Relaxed crystal structures

Pb2TiO4 (P42/mbc), relaxed in r2SCAN+rVV10:
{"group": "P4_2/mbc", "cell": {"a": 8.624, "c": 5.999}, "sites": [["Pb", "8h", 0.144, 0.1559, 0], ["Ti", "4d", 0, 0.5, 0.25], ["O", "8g", 0.3397, 0.8397, 0.25], ["O", "8h", 0.0928, 0.6196, 0]]}

Pb2HfO4 (Pbam), relaxed in r2SCAN+rVV10:
{"group": "Pbam", "cell": {"a": 9.236, "b": 8.35, "c": 6.365}, "sites": [["Hf", "4f", 0, 0.5, 0.2492], ["Pb", "4g", 0.1613, 0.1473, 0], ["Pb", "4h", 0.8286, 0.1296, 0.5], ["O", "8i", 0.6658, 0.1683, 0.2494], ["O", "4g", 0.0898, 0.631, 0], ["O", "4h", 0.3855, 0.1028, 0.5]]}

PbCrO4 (P21/c), relaxed in r2SCAN+rVV10:
{"group": "P2_1/n", "cell": {"a": 7.045, "b": 7.371, "c": 6.76, "beta": 102.03}, "sites": [["Pb", "4e", 0.2782, 0.1452, 0.1054], ["Cr", "4e", 0.2982, 0.1655, 0.6221], ["O", "4e", 0.2479, 0.0074, 0.4478], ["O", "4e", 0.3735, 0.3454, 0.5162], ["O", "4e", 0.4698, 0.1015, 0.8151], ["O", "4e", 0.1116, 0.2135, 0.721]]}

PbCrO4 (Pnma), relaxed in r2SCAN+rVV10:
{"group": "Pnma", "cell": {"a": 8.365, "b": 5.6, "c": 7.157}, "sites": [["Pb", "4c", 0.1872, 0.25, 0.1768], ["Cr", "4c", 0.0567, 0.25, 0.6826], ["O", "4c", 0.8802, 0.25, 0.5882], ["O", "4c", 0.1969, 0.25, 0.5238], ["O", "8d", 0.0752, 0.0064, 0.8113]]}

TiGeO3 (R-3), relaxed in r2SCAN+rVV10:
{"group": "R-3", "cell": {"a": 4.964, "c": 19.386}, "sites": [["Ge", "6c", 0, 0, 0.3948], ["Ti", "6c", 0, 0, 0.173], ["O", "18f", 0.3357, 0.0067, 0.2214]]}

Pb2CrO5 (C2/m), relaxed in r2SCAN+rVV10:
{"group": "C2/m", "cell": {"a": 13.911, "b": 5.655, "c": 7.076, "beta": 115.31}, "sites": [["Pb", "4i", 0.1442, 0, 0.1172], ["Pb", "4i", 0.5194, 0, 0.2688], ["Cr", "4i", 0.1685, 0, 0.6632], ["O", "4i", 0.0901, 0, 0.4102], ["O", "4i", 0.2935, 0, 0.6992], ["O", "8j", 0.1473, 0.2342, 0.7772], ["O", "4g", 0, 0.2524, 0]]}

PbCrO4 (P21/c), relaxed in r2SCAN+rVV10:
{"group": "P2_1/n", "cell": {"a": 7.096, "b": 8.3, "c": 5.825, "beta": 96.17}, "sites": [["Pb", "4e", 0.1664, 0.1843, 0.1773], ["Cr", "4e", 0.6852, 0.0459, 0.2662], ["O", "4e", 0.5668, 0.8812, 0.2006], ["O", "4e", 0.5421, 0.2002, 0.2833], ["O", "4e", 0.8326, 0.0747, 0.0662], ["O", "4e", 0.8028, 0.0327, 0.524]]}

PbCrO4 (I41/amd), relaxed in r2SCAN+rVV10:
{"group": "I4_1/amd", "origin": 2, "cell": {"a": 7.501, "c": 6.547}, "sites": [["Pb", "4a", 0, 0.75, 0.125], ["Cr", "4b", 0, 0.25, 0.375], ["O", "16h", 0, 0.0762, 0.2218]]}
